Relaxed structures: amorphous SiO2/HfO2 with an oxide layer of 75% Mo and 25% Y

Each slab has the added oxide between SiO2 below and HfO2 above. Learned potentials melted, quenched and relaxed it. DFT then relaxed only its middle, for up to 12 steps.

A slab (Hf24Mo6O117Si24Y2), relaxed in r2SCAN:
173
Lattice="10.5 0 0 0 10.5 0 0 0 31" pbc="T T F"
O 1.498 8.148 5.453
O 4.139 8.991 5.583
O 9.318 9.075 5.555
O 6.758 9.815 5.823
O 3.448 6.298 5.873
Si 2.994 7.885 6.056
Si 0.307 8.926 6.244
O 0.81 10.486 6.348
Si 5.265 9.789 6.509
Si 8.231 9.89 6.481
O 5.073 0.924 6.683
O 8.931 0.849 6.873
O 4.364 3.748 6.914
O 0.397 2.699 7.125
Si 3.603 5.219 7.134
Si 0.012 1.104 7.236
Si 4.455 2.186 7.52
O 2.082 4.79 7.564
O 2.952 1.601 7.719
O 2.825 8.132 7.664
O 10.45 8.149 7.663
O 5.263 8.869 7.886
O 8.076 9.159 7.914
Si 1.056 3.74 8.234
O 4.382 6.175 8.242
O 8.307 6.559 8.334
Si 4.171 7.804 8.522
Si 9.045 8.014 8.492
O 0.596 0.721 8.734
O 5.297 2.321 8.919
O 6.665 4.502 9.035
O 10.365 4.466 9.041
Si 2.056 1.378 9.052
O 1.815 2.928 9.44
Si 7.662 5.709 9.58
Si 5.601 3.591 9.914
O 4.043 8.2 10.078
O 9.37 8.198 10.057
O 2.66 0.492 10.198
O 4.123 4.163 10.4
O 6.659 6.633 10.47
Si 10.157 4.319 10.649
O 8.86 5.361 10.692
O 9.356 2.985 11.191
O 6.537 3.208 11.198
O 1.185 4.431 11.31
Si 2.838 3.932 11.478
Si 4.176 8.694 11.635
Si 9.442 8.326 11.658
Si 2.867 0.78 11.786
O 3.019 2.379 11.926
Si 7.921 2.865 11.981
Si 6.699 7.124 12.014
O 9.304 9.89 12.002
O 4.122 10.28 12.004
O 0.344 7.779 12.225
O 5.643 8.307 12.171
O 8.203 7.562 12.386
O 2.982 7.923 12.399
O 7.69 1.367 12.511
O 1.642 0.336 12.705
O 3.304 4.815 12.744
O 6.188 5.946 13.028
Si 8.722 0.329 13.168
Si 1.613 7.743 13.231
O 8.054 3.851 13.305
O 9.99 1.173 13.765
O 1.604 6.337 14
Si 2.676 5.132 14.205
Mo 6.681 4.662 14.264
O 1.541 8.915 14.371
O 8.084 9.941 14.353
Mo 0.928 0.175 14.505
O 5.527 3.472 14.485
O 1.804 3.796 14.673
O 3.723 5.447 15.344
O 1.857 1.35 15.376
O 4.122 9.746 15.646
O 10.252 10.172 15.749
O 7.158 5.32 15.793
O 10.076 7.673 16.049
Mo 0.976 3.235 16.233
O 10.132 4.233 16.174
Mo 8.32 9.63 16.23
O 7.216 8.29 16.428
O 7.588 0.497 16.847
O 0.134 1.807 17.2
Mo 4.093 9.141 17.226
O 4.727 7.409 17.267
O 1.992 3.864 17.518
Y 3.526 5.609 17.495
Mo 10.372 7.436 17.717
O 1.468 6.691 17.762
Y 6.837 6.506 17.856
O 9.238 9.145 17.947
O 2.429 9.363 17.913
O 9.117 6.263 18.13
O 5.428 4.853 18.214
O 5.286 9.984 18.196
Si 0.123 1.577 18.775
O 1.318 0.818 19.538
O 9.405 0.871 19.535
O 0.141 3.038 19.578
O 7.058 8.125 19.666
O 0.237 8.374 19.723
O 3.386 5.565 19.843
O 7.259 3.038 19.944
O 7.294 5.521 19.935
O 3.791 8.203 19.885
O 3.661 3.082 19.986
Hf 8.726 9.421 19.995
O 7.094 0.138 20.099
Hf 5.483 4.126 20.124
O 0.196 5.443 20.148
Hf 2.136 9.422 20.068
O 3.765 0.21 20.15
Hf 1.917 4.193 20.35
Hf 5.419 9.48 20.326
Hf 8.929 4.225 20.364
Hf 3.686 6.818 21.432
Hf 0.183 1.408 21.49
Hf 3.686 1.642 21.493
Hf 7.237 1.591 21.464
Hf 7.163 6.848 21.466
Hf 0.201 6.928 21.483
O 8.905 7.958 21.485
O 1.947 7.947 21.586
O 1.81 2.703 21.704
O 5.478 2.65 21.653
O 9.059 2.736 21.72
O 5.47 7.952 21.743
O 5.394 5.404 21.773
O 1.8 0.086 21.907
O 9.047 0.094 21.896
O 5.455 0.187 22
O 1.995 5.416 21.969
O 8.867 5.446 21.965
O 0.188 1.308 23.591
O 3.673 1.3 23.586
O 7.193 1.302 23.591
O 0.189 6.557 23.586
O 3.689 6.553 23.589
O 7.171 6.556 23.591
O 0.183 4.034 23.789
O 3.682 4.024 23.772
O 7.178 4.03 23.779
O 0.188 9.28 23.778
O 3.686 9.276 23.78
O 7.189 9.28 23.788
Hf 1.936 5.147 24.07
Hf 5.428 5.149 24.074
Hf 8.93 5.145 24.071
Hf 1.937 10.398 24.072
Hf 5.436 10.391 24.07
Hf 8.939 10.399 24.077
Hf 0.184 2.561 25.175
Hf 3.68 2.56 25.167
Hf 7.18 2.563 25.169
Hf 0.188 7.813 25.169
Hf 3.685 7.81 25.173
Hf 7.184 7.809 25.175
O 1.932 1.269 25.547
O 5.43 1.269 25.533
O 8.938 1.271 25.549
O 1.937 6.52 25.541
O 8.933 6.52 25.537
O 1.937 3.712 25.598
O 5.427 3.71 25.598
O 8.926 3.71 25.597
O 5.43 6.517 25.552
O 1.935 8.962 25.599
O 5.434 8.96 25.6
O 8.94 8.96 25.601

A slab (Hf24Mo6O117Si24Y2), relaxed in r2SCAN:
173
Lattice="10.5 0 0 0 10.5 0 0 0 31" pbc="T T F"
O 9.98 6.447 5.449
O 8.835 9.25 5.47
O 1.002 4.284 5.795
O 8.344 1.584 5.877
Si 9.176 7.733 6.088
O 3.7 4.014 6.213
O 8.813 4.104 6.191
O 5.351 8.254 6.244
O 4.013 0.08 6.251
O 2.123 1.965 6.316
Si 10.143 5.045 6.29
O 7.734 7.048 6.28
Si 8.335 0.041 6.399
O 6.27 3.27 6.461
Si 2.203 3.553 6.621
Si 7.845 2.907 6.712
O 1.362 9.98 6.675
O 6.756 10.362 6.738
O 5.545 5.747 6.831
Si 2.582 0.539 6.903
Si 5.262 9.753 6.867
Si 5.084 4.227 7.029
Si 6.294 7.138 6.961
O 10.095 8.07 7.384
O 9.394 0.018 7.654
Si 0.196 9.522 7.74
O 10.331 5.324 7.892
O 1.98 3.914 8.209
O 7.871 2.614 8.327
O 2.798 0.661 8.502
O 6.611 7.559 8.508
O 4.989 9.603 8.454
O 4.756 4.007 8.599
Si 0.583 4.335 8.939
O 10.26 2.956 9.111
O 0.914 9.46 9.188
Si 6.058 8.802 9.36
O 7.159 9.942 9.597
Si 8.765 2.658 9.693
Si 2.157 10.355 9.781
Si 3.873 3.976 9.914
O 0.876 5.15 10.289
O 3.137 2.719 10.387
O 8.77 1.251 10.499
O 3.214 9.402 10.521
O 8.222 3.84 10.689
O 5.462 8.154 10.689
O 9.231 9.008 10.755
Si 8.185 10.274 10.781
O 1.655 0.846 10.915
O 4.12 5.2 10.887
O 8.292 6.415 11.558
Si 4.189 8.664 11.553
Si 2.17 2.103 11.825
O 1.02 3.2 11.79
Si 0.815 4.81 11.937
Si 8.351 4.82 12.005
O 0.38 6.772 12.104
O 3.403 7.407 12.145
Mo 9.468 7.768 12.15
O 7.467 10.085 12.203
Si 3.634 5.84 12.374
O 9.82 4.663 12.641
O 0.404 9.29 12.618
O 3.508 2.357 12.713
O 2.213 5.192 12.725
O 4.815 9.572 12.709
O 5.863 1.383 13.012
O 7.193 4.56 13.096
Si 6.19 10.319 13.195
O 1.435 1.332 13.317
O 4.844 5.682 13.43
Si 4.607 2.014 13.822
O 8.907 8.02 13.761
Mo 0.926 10.284 13.966
Si 5.957 4.724 14.153
O 5.199 3.36 14.435
O 6.568 9.898 14.662
O 2.283 9.519 14.809
O 4.113 1.07 15.024
O 10.082 0.077 15.059
O 2.388 3.606 15.37
O 6.461 5.146 15.65
Y 8.296 9.431 15.755
Hf 3.508 10.299 16.394
O 4.052 8.223 16.547
O 6.857 7.877 16.576
O 9.939 7.958 16.558
O 7.217 2.736 16.817
Mo 2.867 3.207 16.934
O 4.567 3.671 17.138
O 2.486 1.409 17.248
Mo 6.666 4.218 17.357
O 1.675 9.526 17.412
Mo 5.471 7.898 17.585
O 8.418 10.173 17.722
O 5.029 10.307 17.68
O 1.667 6.807 17.771
Mo 0.568 8.191 17.85
O 1.849 4.188 18.031
O 8.176 5.014 17.996
O 5.373 6.149 18.018
O 6.138 3.815 19.156
O 6.136 8.606 19.21
O 0.016 9.303 19.347
O 10.337 6.889 19.442
Hf 8.684 0.156 19.513
Y 1.713 0.39 19.545
O 10.206 1.508 19.555
O 3.639 1.562 19.624
Hf 1.723 5.638 19.56
O 3.341 9.439 19.611
Hf 5.049 0.048 19.703
O 6.877 1.097 19.706
O 3.466 6.794 19.716
Hf 8.81 5.502 19.942
Hf 5.014 5.411 20.112
O 6.948 6.273 20.103
O 0.2 4.446 20.29
O 3.129 4.38 20.299
O 8.485 9.139 20.908
O 8.39 3.85 20.957
Hf 6.807 2.596 21.119
Hf 3.558 2.7 21.242
Hf 10.201 2.696 21.168
Hf 6.804 7.97 21.194
Hf 10.43 8.142 21.201
Hf 3.331 8.192 21.198
O 5.188 9.237 21.386
O 1.551 9.324 21.426
O 1.619 1.845 21.504
O 5.278 3.922 21.502
O 1.554 6.725 21.517
O 5.141 1.379 21.664
O 8.602 1.442 21.671
O 5.057 6.713 21.71
O 8.828 6.693 21.669
O 3.368 2.614 23.306
O 6.873 2.618 23.308
O 10.37 2.615 23.302
O 3.383 7.868 23.313
O 6.879 7.869 23.318
O 10.374 7.864 23.315
O 3.374 0.091 23.503
O 6.875 0.095 23.509
O 10.375 0.09 23.497
O 3.374 5.344 23.5
O 6.874 5.345 23.508
O 10.375 5.343 23.501
Hf 1.623 1.209 23.787
Hf 5.123 1.21 23.794
Hf 8.626 1.21 23.79
Hf 1.625 6.46 23.796
Hf 5.126 6.461 23.8
Hf 8.626 6.463 23.801
Hf 3.371 3.874 24.887
Hf 6.873 3.875 24.892
Hf 10.372 3.873 24.885
Hf 3.376 9.126 24.895
Hf 6.876 9.127 24.899
Hf 10.377 9.128 24.893
O 1.621 2.584 25.256
O 5.122 2.584 25.261
O 8.623 2.586 25.259
O 1.623 5.024 25.316
O 5.12 5.024 25.323
O 8.625 5.025 25.32
O 1.628 7.835 25.264
O 5.126 7.837 25.269
O 8.626 7.836 25.273
O 1.623 10.277 25.318
O 5.123 10.277 25.323
O 8.63 10.278 25.32

A slab (Hf24Mo6O117Si24Y2), relaxed in r2SCAN:
173
Lattice="10.5 0 0 0 10.5 0 0 0 30" pbc="T T F"
O 6.786 10.088 5.058
O 1.712 0.873 5.186
O 9.535 0.22 5.263
O 4.285 0.281 5.251
O 4.627 8.132 5.317
O 7.779 2.079 5.617
O 3.583 2.873 5.61
O 4.343 5.45 5.565
O 2.183 6.984 5.633
Si 5.308 9.598 5.669
Si 8.001 0.454 5.796
Si 3.167 1.306 5.819
O 9.868 6.897 5.942
Si 0.483 0.132 5.998
Si 3.774 6.914 6.029
O 8.024 4.979 6.209
O 0.832 9.074 6.271
Si 4.42 4.039 6.393
Si 0.841 7.464 6.421
Si 7.532 3.424 6.541
O 5.934 3.531 6.599
Si 8.569 6.41 6.832
O 7.524 7.674 7.074
O 5.565 9.463 7.266
O 7.997 10.326 7.325
O 0.487 0.898 7.445
O 3.092 1.121 7.424
O 3.866 6.94 7.673
Si 7.041 9.083 7.827
O 8.294 2.97 7.893
O 3.903 4.361 7.907
O 1.005 6.893 7.944
O 9.058 6.115 8.342
Si 1.804 0.98 8.389
Si 3.947 5.738 8.78
Si 10.315 6.865 9.066
O 1.751 10.091 9.24
O 10.078 8.464 9.326
O 7.195 8.88 9.393
O 1.733 2.106 9.543
Si 7.778 2.98 9.482
O 6.235 3.51 9.618
O 5.337 5.87 9.592
O 2.753 5.781 9.847
Si 0.66 9.352 10.164
O 7.688 1.545 10.286
O 8.72 3.967 10.379
O 8.019 6.526 10.447
O 0.208 6.278 10.547
Si 5.655 4.647 10.63
Si 7.268 7.901 10.653
Si 1.968 2.286 11.144
O 1.553 8.398 11.125
O 10.225 10.25 11.118
Si 2.797 5.05 11.285
O 1.766 3.856 11.399
O 4.269 4.412 11.439
Si 8.268 5.182 11.388
O 5.785 8.023 11.369
O 3.449 1.74 11.572
O 6.701 4.953 11.783
Si 0.94 7.073 11.806
Si 7.293 1.297 11.86
O 8.022 8.555 12.005
O 0.846 1.736 12.154
O 6.362 10.498 12.212
O 6.204 2.411 12.403
O 2.202 6.127 12.372
Si 10.213 0.645 12.46
Si 6.459 8.922 12.572
O 8.706 1.216 12.66
O 9.025 5.435 12.729
Mo 4.512 1.914 13.175
O 0.18 7.388 13.17
O 4.026 0.269 13.711
O 3.552 3.128 13.832
O 0.212 10.417 13.837
Y 8.53 7.182 14.007
O 6.397 8.304 14.008
O 5.253 5.862 14.502
Y 1.134 6.043 14.742
O 5.481 1.806 15.031
O 9.647 5.931 15.427
O 9.148 8.94 15.442
Mo 0.796 9.861 15.531
O 1.227 8.195 15.592
O 2.37 0.125 15.704
O 8.53 1.013 15.723
O 4.343 8.484 15.72
Hf 4.535 10.48 15.717
O 3.072 6.257 15.774
Mo 5.409 6.989 15.753
O 7.253 7.006 16.026
O 6.492 9.861 16.088
Mo 8.186 10.06 16.508
O 9.599 3.079 16.608
O 4.037 3.821 16.573
O 1.374 4.604 16.701
Hf 5.694 2.756 16.85
O 0.085 10.411 17.093
Mo 2.933 5.159 17.198
Hf 8.678 6.055 17.198
O 7.141 4.222 17.324
O 5.076 6.175 17.331
O 4.814 0.978 17.413
O 9.889 7.462 17.776
O 7.327 1.807 17.904
Mo 8.8 3.019 18.076
O 2.27 6.593 18.442
O 7.971 9.853 18.378
O 2.215 2.243 18.593
O 2.217 9.645 18.744
O 9.304 4.684 18.756
O 7.413 6.431 18.779
Hf 0.998 0.763 19.028
O 3.664 4.635 18.952
O 9.744 1.9 19.12
O 5.327 2.947 19.068
Hf 0.811 7.957 19.058
Hf 5.913 5.091 19.169
Hf 5.943 0.792 19.283
O 5.144 9.472 19.435
O 10.351 9.647 19.861
Hf 3.321 2.755 20.112
O 4.948 6.371 20.277
O 10.449 6.752 20.313
Hf 3.061 6.08 20.389
Hf 8.593 6.095 20.432
Hf 8.461 9.604 20.387
Hf 3.464 9.743 20.385
O 4.437 1.088 20.549
O 7.189 4.605 20.706
O 7.309 0.681 20.763
O 1.97 0.886 20.799
O 2.321 7.969 20.796
O 2.228 4.312 20.926
O 7.686 7.874 20.879
O 3.346 2.633 22.525
O 8.598 2.629 22.521
O 3.347 6.132 22.523
O 8.596 6.128 22.521
O 3.346 9.63 22.524
O 8.596 9.628 22.522
O 0.818 2.629 22.72
O 6.069 2.628 22.718
O 0.819 6.131 22.718
O 6.067 6.129 22.717
O 0.819 9.631 22.719
O 6.067 9.629 22.717
Hf 1.931 0.88 23.008
Hf 7.181 0.879 23.003
Hf 1.931 4.382 23.008
Hf 7.182 4.379 23.004
Hf 1.932 7.881 23.006
Hf 7.181 7.88 23.004
Hf 4.596 2.629 24.109
Hf 9.844 2.628 24.107
Hf 4.595 6.128 24.107
Hf 9.844 6.128 24.107
Hf 4.595 9.628 24.108
Hf 9.845 9.628 24.108
O 0.489 0.878 24.531
O 3.297 0.882 24.482
O 5.74 0.879 24.53
O 8.547 0.882 24.479
O 0.488 4.379 24.529
O 3.297 4.386 24.483
O 5.74 4.378 24.529
O 8.547 4.381 24.48
O 0.489 7.879 24.531
O 3.298 7.882 24.483
O 5.74 7.878 24.527
O 8.547 7.88 24.479

A slab (Hf24Mo6O117Si24Y2), relaxed in r2SCAN:
173
Lattice="10.5 0 0 0 10.5 0 0 0 30" pbc="T T F"
O 10.209 9.089 5.103
O 7.659 10.104 5.094
O 9.969 1.146 5.191
O 5.818 1.536 5.208
O 5.078 9.391 5.168
O 4.571 6.675 5.284
O 2.568 8.235 5.304
O 1.618 2.688 5.454
Si 9.177 10.267 5.624
Si 6.171 0 5.669
O 4.926 4.071 5.655
O 2.42 5.132 5.695
O 7.561 3.459 5.843
Si 4.148 8.184 5.758
Si 1.2 8.951 5.818
O 1.77 10.483 5.829
Si 0.911 1.338 5.96
Si 6.017 2.934 6.048
Si 4.015 5.354 6.072
Si 1.333 4.062 6.288
O 10.188 4.301 6.295
Si 8.727 3.839 6.932
O 0.701 8.116 7.122
O 6.209 0.022 7.299
O 9.097 10.41 7.264
O 4.386 8.223 7.38
O 0.667 1.459 7.559
O 5.759 2.565 7.618
O 4.184 5.686 7.681
O 1.819 3.884 7.81
O 8.077 5.046 7.793
O 8.884 2.545 7.905
Si 9.695 1.157 8.15
Si 5.887 1.155 8.409
Si 4.749 7.035 8.441
O 6.361 6.863 8.651
Si 0.97 7.788 8.656
O 1.438 6.251 8.855
Si 7.303 5.588 9.101
Si 1.768 4.696 9.202
O 4.592 0.785 9.282
O 2.084 8.757 9.279
O 10.1 8.147 9.469
O 6.951 1.562 9.553
O 9.688 0.732 9.709
O 6.45 4.308 9.654
O 4.195 7.473 9.891
O 3.112 4.417 10.044
O 0.55 4.145 10.124
Si 7.096 3.002 10.324
O 8.317 5.873 10.35
O 8.69 3 10.543
Si 3.071 8.482 10.531
Si 4.324 0.771 10.897
Si 9.342 1.579 11.049
Si 9.93 8.391 11.062
O 3.437 9.956 11.058
O 3.726 2.198 11.356
O 8.306 8.654 11.408
Si 3.383 3.798 11.552
Si 0.496 3.658 11.679
O 5.645 0.398 11.808
O 0.173 2.071 11.806
O 6.494 2.836 11.819
Si 9.073 5.81 11.797
O 10.222 6.944 11.768
O 0.383 9.459 11.764
O 2.516 7.767 11.868
O 8.273 0.893 12.069
O 1.933 3.905 12.344
O 4.36 4.756 12.34
O 9.796 4.505 12.397
O 5.541 7.949 12.445
Si 6.756 1.365 12.457
Mo 7.243 8.009 12.79
O 7.955 6.302 12.918
Y 3.898 6.589 13.334
Mo 1.563 9.19 13.389
O 2.306 0.195 13.539
O 6.596 1.444 14.063
O 7.493 8.913 14.177
O 2.613 8.115 14.372
O 0.158 9.223 14.499
O 5.606 6.411 14.908
O 3.716 2.28 15
O 3.305 5.367 15.228
O 8.856 2.621 15.435
Mo 7.092 2.463 15.534
O 6.254 4.043 15.691
Mo 4.774 5.423 16.13
O 1.485 1.046 16.391
Mo 3.023 2.199 16.527
O 1.691 3.512 16.633
Y 0.188 9.462 16.715
Hf 10.478 2.476 16.85
O 1.081 6.918 16.846
O 6.743 1.564 16.897
O 9.082 7.625 17.099
O 9.585 4.487 17.174
O 9.547 0.702 17.251
O 4.178 3.839 17.32
O 4.064 1.016 17.465
Mo 10.107 6.276 17.484
O 4.604 6.583 17.482
O 0.077 2.538 18.913
O 0.566 9.68 18.852
O 7.851 5.492 19.023
O 8.245 9.559 19.107
O 2.66 2.361 19.163
O 2.604 5.851 19.201
Hf 9.479 0.553 19.319
O 8.112 2.332 19.259
O 10.393 5.97 19.26
O 3.319 9.303 19.297
Hf 3.81 4.129 19.351
Hf 4.042 7.365 19.437
Hf 4.064 0.776 19.499
Hf 9.176 4.096 19.538
O 5.137 2.666 19.901
O 5.879 7.861 20.032
O 5.054 5.51 20.114
O 5.79 0.309 20.399
Hf 6.915 6.039 20.643
Hf 1.559 9.395 20.625
Hf 1.379 2.435 20.747
Hf 7.175 9.277 20.67
Hf 6.843 2.129 20.761
Hf 1.344 6 20.816
O 0.364 0.662 20.875
O 0.177 4.139 20.958
O 0.52 7.771 20.962
O 8.21 0.606 21.218
O 2.898 0.682 21.172
O 2.786 4.056 21.179
O 7.87 4.088 21.173
O 3.018 7.504 21.19
O 8.111 7.558 21.271
O 1.703 2.351 22.858
O 6.954 2.353 22.862
O 1.708 5.854 22.861
O 6.957 5.851 22.861
O 1.706 9.355 22.861
O 6.957 9.354 22.863
O 4.232 2.353 23.06
O 9.482 2.352 23.058
O 4.235 5.851 23.059
O 9.485 5.852 23.056
O 4.235 9.353 23.059
O 9.483 9.352 23.065
Hf 3.121 0.601 23.344
Hf 8.371 0.602 23.348
Hf 3.121 4.102 23.345
Hf 8.371 4.102 23.345
Hf 3.123 7.602 23.345
Hf 8.372 7.602 23.346
Hf 0.458 2.351 24.445
Hf 5.707 2.352 24.449
Hf 0.457 5.851 24.446
Hf 5.709 5.85 24.448
Hf 0.461 9.351 24.449
Hf 5.708 9.352 24.448
O 1.756 0.603 24.818
O 7.005 0.604 24.82
O 1.754 4.101 24.816
O 7.004 4.101 24.818
O 1.756 7.603 24.817
O 7.005 7.6 24.819
O 4.563 0.602 24.871
O 9.815 0.604 24.873
O 4.562 4.103 24.874
O 9.813 4.102 24.869
O 4.565 7.603 24.87
O 9.814 7.599 24.872

A slab (Hf24Mo6O117Si24Y2), relaxed in r2SCAN:
173
Lattice="10.5 0 0 0 10.5 0 0 0 31" pbc="T T F"
O 7.376 3.233 5.296
O 6.539 0.26 5.704
Si 7.037 1.801 6.081
O 9.09 5.178 6.196
O 6.461 5.6 6.25
Si 7.638 4.477 6.337
O 8.537 1.467 6.609
O 4.227 7.091 6.71
O 10.352 9.984 6.665
O 5.668 2.308 6.821
O 6.605 8.215 6.768
O 0.634 2.072 6.889
O 10.481 7.232 6.924
Si 6.073 9.755 6.92
Si 5.798 6.813 7.079
O 4.453 9.65 7.057
Si 9.944 0.983 7.195
O 2.06 8.692 7.191
O 3.15 3.108 7.286
O 0.946 4.693 7.298
Si 10.15 5.696 7.321
Si 0.469 8.68 7.441
Si 3.575 8.362 7.527
Si 1.544 3.213 7.627
O 7.687 3.846 7.835
Si 4.573 2.698 7.947
O 6.627 10.364 8.336
O 5.784 6.479 8.686
O 9.738 0.863 8.796
O 9.519 5.755 8.815
O 4.537 1.378 8.903
O 5.279 3.87 8.861
O 0.088 8.867 9.023
O 3.736 7.984 9.116
O 1.504 2.949 9.214
Si 6.876 3.673 9.219
Si 5.978 0.838 9.468
O 6.965 2.108 9.73
Si 0.005 10.299 9.81
Si 4.82 7.037 9.885
O 1.487 0.44 10.008
O 7.559 4.663 10.272
Si 8.87 5.644 10.291
Si 1.802 1.961 10.461
O 5.389 0.154 10.804
O 3.998 5.943 10.773
O 8.326 7.083 10.835
O 5.779 7.87 10.875
O 3.269 1.88 11.149
O 10.045 4.966 11.167
O 9.987 10.095 11.319
O 0.821 2.593 11.565
Si 7.216 8.026 11.6
O 7.616 9.611 11.621
Si 4.282 0.793 11.789
Si 0.525 4.098 12.11
O 1.98 4.856 12.193
Si 3.387 5.649 12.259
Si 8.833 10.36 12.448
O 3.464 10.063 12.492
O 9.058 1.427 12.839
O 5.116 1.576 12.907
O 3.083 7.114 12.942
O 4.517 4.939 13.173
O 7.198 4.861 13.178
O 7.043 7.577 13.154
O 9.652 6.572 13.277
O 10.232 3.755 13.483
Mo 2.701 8.786 13.602
O 1.044 9.023 13.602
O 8.636 9.715 13.94
Mo 8.198 6.248 14.043
Si 9.76 2.291 14.061
Si 5.829 4.689 14.1
Si 5.302 1.683 14.493
O 0.699 1.626 14.626
O 5.705 3.226 14.805
O 2.472 3.826 14.891
O 6.528 0.794 15.019
O 3.853 1.353 15.209
O 3.236 8.956 15.227
O 8.772 2.41 15.293
O 6.153 5.762 15.27
O 8.677 5.255 15.448
Mo 7.479 9.37 15.437
Mo 2.218 2.288 15.516
O 8.062 7.647 15.55
O 5.847 9.008 16
O 0.045 9.041 16.594
O 8.187 10.25 16.729
Hf 7.505 1.926 16.782
Mo 7.376 5.637 16.969
O 1.974 2.534 17.171
O 7.056 3.931 17.266
Y 4.222 9.191 17.551
O 2.377 7.787 17.654
O 2.283 10.388 17.663
O 5.934 1.113 17.793
O 8.839 6.188 17.788
O 6.112 6.574 17.771
Mo 1.078 9.042 17.913
O 8.743 1.992 18.242
O 0.349 7.886 19.306
O 4.384 7.877 19.406
O 0.565 10.319 19.513
O 4.014 2.41 19.639
Y 2.404 6.44 19.628
O 4.089 10.366 19.572
O 0.694 2.384 19.713
O 4.25 5.227 19.661
O 7.569 5.221 19.747
O 0.49 5.259 19.674
O 7.599 7.783 19.69
Hf 5.714 1.145 19.767
O 7.611 0.184 19.871
Hf 9.466 1.227 19.874
Hf 9.28 6.481 19.903
Hf 2.375 1.319 19.991
Hf 5.891 6.549 19.973
O 6.086 2.752 20.947
Hf 0.638 3.898 21.148
Hf 4.114 3.88 21.129
O 9.189 2.74 21.158
O 2.332 8.015 21.158
Hf 0.569 9.06 21.224
Hf 4.132 9.058 21.181
Hf 7.607 9.144 21.189
Hf 7.608 3.982 21.281
O 9.404 7.928 21.411
O 2.382 2.717 21.469
O 5.838 7.943 21.496
O 2.327 0.024 21.593
O 2.37 5.191 21.585
O 5.748 10.484 21.603
O 9.46 10.473 21.641
O 5.839 5.235 21.686
O 9.358 5.26 21.656
O 0.608 4.089 23.31
O 4.101 4.09 23.308
O 7.604 4.095 23.304
O 0.602 9.341 23.306
O 4.11 9.342 23.305
O 7.601 9.343 23.307
O 0.603 1.365 23.506
O 4.107 1.366 23.5
O 7.605 1.37 23.491
O 0.607 6.615 23.502
O 4.104 6.617 23.498
O 7.604 6.618 23.499
Hf 2.354 0.253 23.79
Hf 5.857 0.25 23.789
Hf 9.352 0.253 23.79
Hf 2.355 5.5 23.794
Hf 5.853 5.502 23.789
Hf 9.354 5.504 23.79
Hf 0.604 2.838 24.894
Hf 4.106 2.835 24.891
Hf 7.604 2.837 24.886
Hf 0.605 8.087 24.89
Hf 4.106 8.087 24.889
Hf 7.603 8.087 24.891
O 2.356 1.687 25.317
O 5.859 1.686 25.314
O 9.35 1.689 25.317
O 2.354 4.128 25.268
O 5.853 4.127 25.26
O 9.353 4.13 25.261
O 2.356 6.939 25.317
O 5.853 6.936 25.316
O 9.354 6.939 25.316
O 2.355 9.38 25.258
O 5.854 9.379 25.265
O 9.349 9.38 25.262
